Relaxed point defects in Y2TeO5 (P21/c)

Each is one defect in a periodic cell, named by the atoms that it adds and removes. Nearby atoms may have rearranged, and its site needn't be the most stable one. Unless it was free, the lattice is the bulk crystal's, which may come from another functional.

O in place of one Y atom (O41Te8Y15, charge -5), loosely relaxed in r2SCAN:
64
Lattice="8.367 -5.6101 0.072 8.367 5.6101 0.072 3.7911 0 11.2425" pbc="T T T"
Y 10.126 -2.937 0.111
Y 10.259 2.818 0.125
Y 6.769 2.87 0.136
Y 6.68 -2.909 0.21
O 8.579 4.088 0.257
O 8.516 -1.465 0.389
O 13.802 -0.977 0.692
O 5.981 -0.983 1.336
O 11.291 -1.546 1.575
Y 7.978 0.151 1.829
Te 4.193 -0.653 1.885
O 11.595 3.323 1.947
Te 12.643 -0.317 1.995
O 6.658 1.917 2.103
O 10.068 -3.993 2.161
O 9.777 1.556 2.195
O 14.588 1.857 2.156
O 13.284 -1.211 3.559
O 4.743 -1.227 3.709
O 7.988 -1.001 3.696
Te 10.234 -3.201 3.816
Te 10.267 2.389 3.812
Y 6.51 -2.672 3.886
Y 6.717 2.94 4.037
O 8.305 4.329 3.974
O 8.571 -3.698 4.543
O 11.341 0.953 4.464
O 8.685 1.719 4.648
O 11.165 -4.548 4.737
O 6.044 1.31 5.431
O 14.386 1.304 5.442
Y 12.829 -0.182 5.72
Y 4.422 -0.127 5.656
Y 7.902 -0.047 5.72
Y 16.302 -0.012 5.666
O 6.278 -1.482 6.032
O 14.666 -1.48 6.094
O 9.542 -1.256 6.694
O 12.005 3.551 6.761
O 12.145 -2.068 6.883
O 9.422 4.564 6.936
Y 14.061 2.495 7.444
Y 14.204 -3.197 7.592
Te 10.502 -2.542 7.64
O 4.264 0.829 7.643
Te 10.371 3.107 7.574
O 12.643 0.802 7.714
O 7.798 1.273 7.672
O 15.94 1.142 7.814
O 10.758 -1.594 9.239
O 10.758 3.897 9.224
O 14.014 3.63 9.267
O 14.15 -1.842 9.376
Te 7.94 0.222 9.457
Te 16.338 0.306 9.463
Y 4.254 -0.256 9.611
Y 12.656 -0.265 9.659
O 6.236 0.995 9.782
O 17.363 1.708 10.122
O 14.743 0.835 10.303
O 8.933 1.551 10.329
O 12.134 -4.076 10.792
O 12.136 1.332 11.047
O 7.504 -0.919 11.14
